Relaxed structures from a DFT study of the reaction SiF3CH3* → SiF2CH3* + F* on Si-terminated tetragonal MoSi2(112) precovered with 14.5 F per nm²

They can include metastable forms and reference structures, such as a clean host or a free molecule. Learned potentials proposed many of the starting structures, and made any amorphous part.

A slab (F18Mo24Si60), relaxed in rev-vdW-DF2 with the first 48 atoms held:
102
Lattice="12.8556 0 0 -3.222 9.6417 0 0 0 27.5" pbc="T T F"
Si 3.178 3.18 6
Si 9.606 3.18 6
Si -0.039 6.394 6
Si 6.389 6.394 6
Si 3.172 9.608 6
Si 9.6 9.608 6
Si 5.609 2.397 6.673
Si 12.036 2.397 6.673
Si 2.392 5.611 6.673
Si 8.82 5.611 6.673
Si -0.825 8.825 6.673
Si 5.603 8.825 6.673
Mo 1.581 1.583 7.321
Mo 8.009 1.583 7.321
Mo 4.793 4.797 7.321
Mo 11.22 4.797 7.321
Mo 1.576 8.011 7.321
Mo 8.004 8.011 7.321
Si 3.982 0.769 7.968
Si 10.41 0.769 7.968
Si 0.765 3.983 7.968
Si 7.193 3.983 7.968
Si 3.977 7.197 7.968
Si 10.404 7.197 7.968
Si 3.196 3.199 8.641
Si 9.624 3.199 8.641
Si -0.02 6.413 8.641
Si 6.407 6.413 8.641
Si 3.191 9.627 8.641
Si 9.619 9.627 8.641
Mo 5.597 2.385 9.289
Mo 12.024 2.385 9.289
Mo 2.38 5.599 9.289
Mo 8.808 5.599 9.289
Mo -0.836 8.813 9.289
Mo 5.591 8.813 9.289
Si 1.57 1.571 9.937
Si 7.997 1.571 9.937
Si 4.781 4.785 9.937
Si 11.209 4.785 9.937
Si 1.564 7.999 9.937
Si 7.992 7.999 9.937
Si 4 0.787 10.609
Si 10.428 0.787 10.609
Si 0.784 4.001 10.609
Si 7.212 4.001 10.609
Si 3.995 7.215 10.609
Si 10.423 7.215 10.609
Mo 9.596 3.186 11.221
Mo -0.028 6.398 11.208
Mo 6.376 6.388 11.225
Mo 3.181 9.602 11.216
Mo 3.185 3.182 11.255
Mo 9.622 9.627 11.298
Si 5.636 2.304 11.923
Si 2.307 5.611 11.913
Si -0.819 8.774 11.932
Si 11.962 2.413 12.033
Si 8.761 5.571 12.049
Si 5.536 8.754 12.059
Si 4.777 4.782 12.402
Si 1.646 8.026 12.446
Si 8.048 1.606 12.461
Si -1.615 4.843 12.466
Si 7.997 8.014 12.481
Si 1.627 1.607 12.554
Mo 4.026 0.738 13.162
Mo 10.415 0.815 13.212
Mo 0.8 4.041 13.157
Mo -2.378 7.247 13.171
Mo 7.141 4.004 13.265
Mo 3.951 7.133 13.26
Si 3.116 3.082 13.829
Si 9.404 9.397 13.866
Si -0.447 5.951 14.317
Si 5.423 2.547 14.522
Si 8.847 2.66 14.481
Si 2.512 5.443 14.533
Si 2.452 9.069 14.54
Si 5.45 5.541 14.554
Si -0.652 8.739 14.567
F -0.02 3.057 15.048
F 9.573 6.226 14.987
F 0.55 7.249 14.987
F 6.4 9.274 15.016
F 7.252 0.279 15.137
Si 11.442 2.15 15.056
F 10.412 3.592 15.122
Si 8.102 5.438 15.101
Si 4.976 8.41 15.07
F 0.401 0.555 15.191
F 7.282 6.857 15.39
F -0.878 5.49 15.804
F 8.589 2.163 15.991
F 5.472 2.322 16.112
F 5.21 5.23 16.117
F 2.342 5.403 16.13
F 2.123 8.778 16.09
F -0.847 8.936 16.146
F 11.341 1.725 16.579
F 8.232 4.859 16.578
F 4.962 8.048 16.614
